Relaxed structures from a DFT study of InMe3 adsorbed on bare monoclinic ZrO2(-111)

They can include metastable forms and reference structures, such as a clean host or a free molecule. Learned potentials proposed many of the starting structures, and made any amorphous part.

A slab (C3H9InO72Zr36), relaxed in r2SCAN+rVV10 with the first 36 atoms held:
121
Lattice="11.9703 0 0 -4.9808 11.1149 0 0 0 30" pbc="T T F"
O 8.003 3.232 5
O 2.352 6.937 5
O -3.298 10.642 5
O 10.682 0.442 5.446
O 5.032 4.147 5.446
O -0.619 7.852 5.446
O 4.436 0.532 5.537
O -1.214 4.237 5.537
O 5.106 7.942 5.537
O 8.232 0.659 5.926
Zr 9.528 2.347 5.899
O 2.582 4.364 5.926
Zr 3.877 6.052 5.899
O -3.069 8.069 5.926
Zr -1.773 9.757 5.899
O 1.8 2.027 6.142
O 8.12 5.732 6.142
O 2.47 9.437 6.142
Zr 3.832 2.599 6.155
Zr -1.819 6.304 6.155
Zr 4.501 10.009 6.155
Zr 6.307 0.128 6.431
Zr 0.589 0.353 6.428
Zr 0.657 3.833 6.431
Zr 6.909 4.058 6.428
Zr 6.976 7.538 6.431
Zr 1.258 7.763 6.428
O 5.876 2.143 6.948
O 0.226 5.848 6.948
O 6.546 9.553 6.948
O -0.562 2.257 7.149
O 5.758 5.962 7.149
O 0.108 9.667 7.149
O 8.593 3.098 7.498
O 2.943 6.803 7.498
O -2.708 10.508 7.498
O 3.775 2.952 8.138
O -1.875 6.655 8.135
O 4.444 10.367 8.14
O 6.697 0.215 8.514
O 1.043 3.921 8.514
O 7.361 7.625 8.509
O 0.24 0.31 8.741
O 6.561 4.005 8.738
O 0.911 7.711 8.736
Zr 5.543 2.066 9.049
Zr -0.105 5.773 9.048
Zr 6.205 9.485 9.055
O 4.253 0.472 9.2
O -1.4 4.178 9.21
O 4.92 7.881 9.202
Zr -0.286 2.301 9.317
Zr 6.044 5.996 9.285
Zr 0.395 9.7 9.288
Zr 8.62 3.607 9.518
Zr 2.968 7.311 9.52
Zr -2.683 11.015 9.504
O 9.735 1.724 9.607
O 4.091 5.424 9.598
O -1.561 9.133 9.594
Zr -2.851 7.539 9.746
Zr 8.456 0.117 9.768
Zr 2.804 3.838 9.752
O 1.777 1.893 10.071
O 8.1 5.594 10.064
O 2.449 9.296 10.07
O 7.301 1.979 10.302
O 1.645 5.679 10.3
O -3.999 9.396 10.282
O 4.565 2.938 10.669
O -1.077 6.657 10.659
O 5.23 10.348 10.678
O -0.264 2.801 11.348
O 6.062 6.504 11.304
O 0.412 10.201 11.309
O -2.389 11.06 11.644
O 8.915 3.653 11.679
O 3.25 7.331 11.655
O -3.192 7.474 11.833
O 8.099 0.034 11.866
O 2.466 3.749 11.852
Zr 1.463 1.81 12.309
Zr 7.687 2.058 12.366
Zr 7.746 5.553 12.361
Zr 2.031 5.756 12.383
Zr 2.108 9.239 12.376
Zr -3.619 9.474 12.359
O 0.233 0.163 12.616
O 6.543 3.867 12.644
Zr -1.137 7.024 12.635
Zr 4.513 3.297 12.653
O 0.895 7.563 12.66
Zr 5.179 10.703 12.688
O 5.766 1.533 12.898
O 0.111 5.221 12.925
Zr 5.131 7.254 12.909
O 6.44 8.933 12.876
Zr -0.508 10.957 12.911
Zr -1.233 3.581 12.977
O 9.577 1.634 13.195
O 3.902 5.355 13.273
O -2.341 5.504 13.304
O -1.747 9.075 13.261
O 3.309 1.742 13.352
O 3.976 9.133 13.353
O 0.396 2.614 13.82
O 6.656 6.362 13.8
O 1.009 10.063 13.806
H 9.058 3.588 14.96
H 6.413 10.566 14.962
H 9.742 0.097 15.311
C 10.785 0.061 15.64
C 9.935 3.642 15.619
H -1.758 4.693 15.714
In -0.384 2.095 15.791
H 9.512 3.36 16.592
H 5.812 10.64 16.591
H 2.149 2.3 16.769
H 1.307 3.833 17.046
C 1.21 2.748 17.097
H 1.035 2.461 18.134

A slab (C3H9InO72Zr36), relaxed in r2SCAN+rVV10 with the first 36 atoms held:
121
Lattice="11.9703 0 0 -4.9808 11.1149 0 0 0 30" pbc="T T F"
O 8.003 3.232 5
O 2.352 6.937 5
O -3.298 10.642 5
O 10.682 0.442 5.446
O 5.032 4.147 5.446
O -0.619 7.852 5.446
O 4.436 0.532 5.537
O -1.214 4.237 5.537
O 5.106 7.942 5.537
O 8.232 0.659 5.926
Zr 9.528 2.347 5.899
O 2.582 4.364 5.926
Zr 3.877 6.052 5.899
O -3.069 8.069 5.926
Zr -1.773 9.757 5.899
O 1.8 2.027 6.142
O 8.12 5.732 6.142
O 2.47 9.437 6.142
Zr 3.832 2.599 6.155
Zr -1.819 6.304 6.155
Zr 4.501 10.009 6.155
Zr 6.307 0.128 6.431
Zr 0.589 0.353 6.428
Zr 0.657 3.833 6.431
Zr 6.909 4.058 6.428
Zr 6.976 7.538 6.431
Zr 1.258 7.763 6.428
O 5.876 2.143 6.948
O 0.226 5.848 6.948
O 6.546 9.553 6.948
O -0.562 2.257 7.149
O 5.758 5.962 7.149
O 0.108 9.667 7.149
O 8.593 3.098 7.498
O 2.943 6.803 7.498
O -2.708 10.508 7.498
O 3.775 2.952 8.138
O -1.875 6.655 8.135
O 4.444 10.367 8.14
O 6.697 0.215 8.514
O 1.043 3.921 8.514
O 7.361 7.625 8.509
O 0.24 0.31 8.741
O 6.561 4.005 8.738
O 0.911 7.711 8.736
Zr 5.543 2.067 9.049
Zr -0.105 5.774 9.048
Zr 6.205 9.485 9.055
O 4.253 0.472 9.199
O -1.4 4.178 9.21
O 4.92 7.882 9.201
Zr -0.286 2.301 9.317
Zr 6.044 5.997 9.285
Zr 0.395 9.7 9.288
Zr 8.62 3.607 9.518
Zr 2.968 7.311 9.52
Zr -2.683 11.015 9.504
O 9.735 1.724 9.607
O 4.091 5.424 9.598
O -1.561 9.133 9.594
Zr -2.851 7.539 9.746
Zr 8.456 0.118 9.769
Zr 2.804 3.838 9.752
O 1.777 1.893 10.071
O 8.1 5.594 10.064
O 2.449 9.296 10.07
O 7.301 1.98 10.302
O 1.645 5.68 10.3
O -3.999 9.396 10.282
O 4.565 2.938 10.669
O -1.078 6.657 10.659
O 5.23 10.348 10.679
O -0.264 2.801 11.348
O 6.062 6.505 11.304
O 0.413 10.201 11.309
O -2.389 11.06 11.644
O 8.915 3.653 11.679
O 3.25 7.331 11.655
O -3.192 7.474 11.833
O 8.099 0.034 11.866
O 2.466 3.749 11.852
Zr 1.463 1.81 12.309
Zr 7.687 2.058 12.367
Zr 7.746 5.553 12.36
Zr 2.031 5.756 12.383
Zr 2.108 9.239 12.376
Zr -3.619 9.474 12.359
O 0.233 0.164 12.615
O 6.543 3.868 12.644
Zr -1.137 7.025 12.635
Zr 4.513 3.297 12.652
O 0.895 7.564 12.66
Zr 5.179 10.704 12.688
O 5.766 1.533 12.898
O 0.111 5.222 12.925
Zr 5.131 7.254 12.909
O 6.44 8.933 12.876
Zr -0.508 10.957 12.911
Zr -1.233 3.581 12.977
O 9.577 1.634 13.195
O 3.902 5.355 13.273
O -2.341 5.504 13.304
O -1.747 9.075 13.261
O 3.309 1.742 13.352
O 3.976 9.133 13.352
O 0.396 2.614 13.819
O 6.656 6.362 13.8
O 1.009 10.063 13.806
H 9.06 3.591 14.96
H 6.415 10.569 14.961
H 9.744 0.099 15.312
C 10.788 0.063 15.641
C 9.935 3.642 15.621
H -1.758 4.693 15.721
In -0.382 2.097 15.792
H 9.51 3.355 16.591
H 5.815 10.641 16.591
H 2.158 2.325 16.743
C 1.216 2.752 17.092
H 1.296 3.839 17.06
H 1.06 2.443 18.125

A slab (C3H9InO72Zr36), relaxed in r2SCAN+rVV10 with the first 36 atoms held:
121
Lattice="11.9703 0 0 -4.9808 11.1149 0 0 0 30" pbc="T T F"
O 8.003 3.232 5
O 2.352 6.937 5
O -3.298 10.642 5
O 10.682 0.442 5.446
O 5.032 4.147 5.446
O -0.619 7.852 5.446
O 4.436 0.532 5.537
O -1.214 4.237 5.537
O 5.106 7.942 5.537
O 8.232 0.659 5.926
Zr 9.528 2.347 5.899
O 2.582 4.364 5.926
Zr 3.877 6.052 5.899
O -3.069 8.069 5.926
Zr -1.773 9.757 5.899
O 1.8 2.027 6.142
O 8.12 5.732 6.142
O 2.47 9.437 6.142
Zr 3.832 2.599 6.155
Zr -1.819 6.304 6.155
Zr 4.501 10.009 6.155
Zr 6.307 0.128 6.431
Zr 0.589 0.353 6.428
Zr 0.657 3.833 6.431
Zr 6.909 4.058 6.428
Zr 6.976 7.538 6.431
Zr 1.258 7.763 6.428
O 5.876 2.143 6.948
O 0.226 5.848 6.948
O 6.546 9.553 6.948
O -0.562 2.257 7.149
O 5.758 5.962 7.149
O 0.108 9.667 7.149
O 8.593 3.098 7.498
O 2.943 6.803 7.498
O -2.708 10.508 7.498
O 3.775 2.952 8.138
O -1.875 6.655 8.135
O 4.444 10.367 8.14
O 6.697 0.215 8.514
O 1.043 3.921 8.514
O 7.361 7.625 8.509
O 0.24 0.31 8.741
O 6.561 4.005 8.738
O 0.911 7.711 8.736
Zr 5.543 2.067 9.049
Zr -0.105 5.774 9.048
Zr 6.205 9.485 9.055
O 4.253 0.472 9.199
O -1.4 4.178 9.209
O 4.919 7.882 9.201
Zr -0.286 2.301 9.317
Zr 6.044 5.997 9.285
Zr 0.395 9.7 9.288
Zr 8.62 3.607 9.518
Zr 2.968 7.311 9.52
Zr -2.683 11.015 9.504
O 9.735 1.724 9.608
O 4.091 5.424 9.598
O -1.561 9.133 9.594
Zr -2.851 7.539 9.745
Zr 8.456 0.118 9.769
Zr 2.804 3.838 9.752
O 1.777 1.893 10.071
O 8.1 5.595 10.064
O 2.449 9.296 10.07
O 7.301 1.98 10.302
O 1.645 5.68 10.3
O -3.999 9.396 10.282
O 4.565 2.938 10.669
O -1.078 6.657 10.659
O 5.23 10.348 10.679
O -0.264 2.802 11.348
O 6.062 6.505 11.304
O 0.413 10.201 11.309
O -2.389 11.06 11.644
O 8.915 3.654 11.678
O 3.25 7.332 11.655
O -3.192 7.474 11.833
O 8.099 0.034 11.866
O 2.466 3.75 11.852
Zr 1.463 1.811 12.309
Zr 7.687 2.059 12.367
Zr 7.746 5.553 12.36
Zr 2.031 5.756 12.383
Zr 2.108 9.239 12.376
Zr -3.619 9.474 12.359
O 0.233 0.164 12.615
O 6.543 3.868 12.644
Zr -1.136 7.025 12.635
Zr 4.513 3.297 12.652
O 0.895 7.564 12.66
Zr 5.179 10.704 12.688
O 5.766 1.534 12.898
O 0.111 5.222 12.925
Zr 5.131 7.255 12.909
O 6.44 8.934 12.876
Zr -0.508 10.957 12.911
Zr -1.233 3.581 12.977
O 9.577 1.636 13.195
O 3.902 5.356 13.273
O -2.341 5.504 13.303
O -1.747 9.076 13.261
O 3.309 1.742 13.352
O 3.976 9.133 13.352
O 0.395 2.614 13.82
O 6.656 6.363 13.8
O 1.009 10.064 13.806
H 9.062 3.594 14.969
H 6.41 10.571 14.959
H 9.74 0.102 15.31
C 10.783 0.064 15.639
C 9.942 3.649 15.624
H -1.746 4.699 15.71
In -0.383 2.097 15.793
H 9.522 3.376 16.601
H 5.81 10.64 16.588
H 2.152 2.284 16.772
H 1.325 3.826 17.039
C 1.217 2.743 17.096
H 1.039 2.464 18.135

A slab (C3H9InO72Zr36), relaxed in r2SCAN+rVV10 with the first 36 atoms held:
121
Lattice="11.9703 0 0 -4.9808 11.1149 0 0 0 30" pbc="T T F"
O 8.003 3.232 5
O 2.352 6.937 5
O -3.298 10.642 5
O 10.682 0.442 5.446
O 5.032 4.147 5.446
O -0.619 7.852 5.446
O 4.436 0.532 5.537
O -1.214 4.237 5.537
O 5.106 7.942 5.537
O 8.232 0.659 5.926
Zr 9.528 2.347 5.899
O 2.582 4.364 5.926
Zr 3.877 6.052 5.899
O -3.069 8.069 5.926
Zr -1.773 9.757 5.899
O 1.8 2.027 6.142
O 8.12 5.732 6.142
O 2.47 9.437 6.142
Zr 3.832 2.599 6.155
Zr -1.819 6.304 6.155
Zr 4.501 10.009 6.155
Zr 6.307 0.128 6.431
Zr 0.589 0.353 6.428
Zr 0.657 3.833 6.431
Zr 6.909 4.058 6.428
Zr 6.976 7.538 6.431
Zr 1.258 7.763 6.428
O 5.876 2.143 6.948
O 0.226 5.848 6.948
O 6.546 9.553 6.948
O -0.562 2.257 7.149
O 5.758 5.962 7.149
O 0.108 9.667 7.149
O 8.593 3.098 7.498
O 2.943 6.803 7.498
O -2.708 10.508 7.498
O 3.776 2.95 8.137
O -1.872 6.67 8.136
O 4.443 10.374 8.148
O 6.702 0.215 8.516
O 1.044 3.916 8.507
O 7.359 7.63 8.512
O 0.243 0.306 8.738
O 6.559 4.003 8.739
O 0.914 7.718 8.741
Zr 5.549 2.061 9.049
Zr -0.11 5.774 9.048
Zr 6.195 9.491 9.073
O 4.25 0.472 9.196
O -1.405 4.182 9.182
O 4.915 7.883 9.201
Zr -0.284 2.292 9.283
Zr 6.044 5.999 9.281
Zr 0.398 9.709 9.293
Zr 8.615 3.612 9.509
Zr 2.965 7.313 9.518
Zr -2.68 11.007 9.507
O 9.743 1.731 9.612
O 4.088 5.424 9.593
O -1.556 9.133 9.607
Zr 2.804 3.838 9.745
Zr 8.475 0.118 9.798
Zr -2.855 7.538 9.752
O 1.78 1.885 10.071
O 8.098 5.603 10.053
O 2.448 9.306 10.089
O 7.302 1.971 10.309
O 1.639 5.676 10.29
O -3.997 9.391 10.294
O 4.565 2.939 10.665
O -1.09 6.637 10.671
O 5.234 10.354 10.705
O -0.233 2.851 11.294
O 6.064 6.505 11.297
O 0.416 10.236 11.313
O 8.908 3.668 11.64
O 3.243 7.317 11.636
O -2.397 11.063 11.658
O 2.461 3.754 11.847
O 8.133 0.058 11.918
O -3.193 7.464 11.851
Zr 1.472 1.814 12.298
Zr 7.68 2.082 12.379
Zr 7.747 5.562 12.368
Zr 2.027 5.76 12.372
Zr 2.102 9.242 12.369
Zr -3.625 9.476 12.373
O 0.219 0.175 12.6
Zr 4.513 3.308 12.644
O 6.54 3.882 12.636
O 0.885 7.572 12.64
Zr -1.142 7.014 12.651
Zr 5.181 10.71 12.78
O 5.763 1.548 12.922
Zr -1.224 3.58 12.865
O 0.118 5.23 12.925
Zr 5.12 7.249 12.893
O 6.434 8.937 12.879
Zr -0.508 10.962 12.927
O -1.736 9.061 13.246
O 3.303 1.765 13.331
O 9.555 1.753 13.258
O 3.901 5.36 13.267
O -2.341 5.459 13.344
O 3.963 9.088 13.317
O 0.311 2.588 13.794
O 6.652 6.369 13.797
O 1.011 10.066 13.808
H 5.707 9.73 15.139
H -2.979 10.736 15.176
H 4.334 10.881 15.152
C 5.392 10.741 15.413
In -0.129 1.344 15.576
H 2.622 1.142 15.843
C 1.815 0.412 15.912
H 9.945 3.281 15.972
H 5.348 10.693 16.508
C -1.143 2.998 16.556
H -0.486 3.867 16.628
H -3.131 11.052 16.894
H 10.477 2.749 17.559

The free adsorbate (C3H9In), relaxed in r2SCAN+rVV10:
13
C3H9In
In 0.004 0.008 -0.002
C -1.472 1.545 -0.408
H -2.347 1.39 0.226
H -1.805 1.483 -1.445
H -1.082 2.545 -0.222
C 1.911 0.521 0.895
H 1.786 0.612 1.976
H 2.273 1.479 0.523
H 2.662 -0.245 0.705
C -0.435 -2.06 -0.49
H -0.073 -2.727 0.293
H -1.502 -2.224 -0.635
H 0.08 -2.328 -1.415
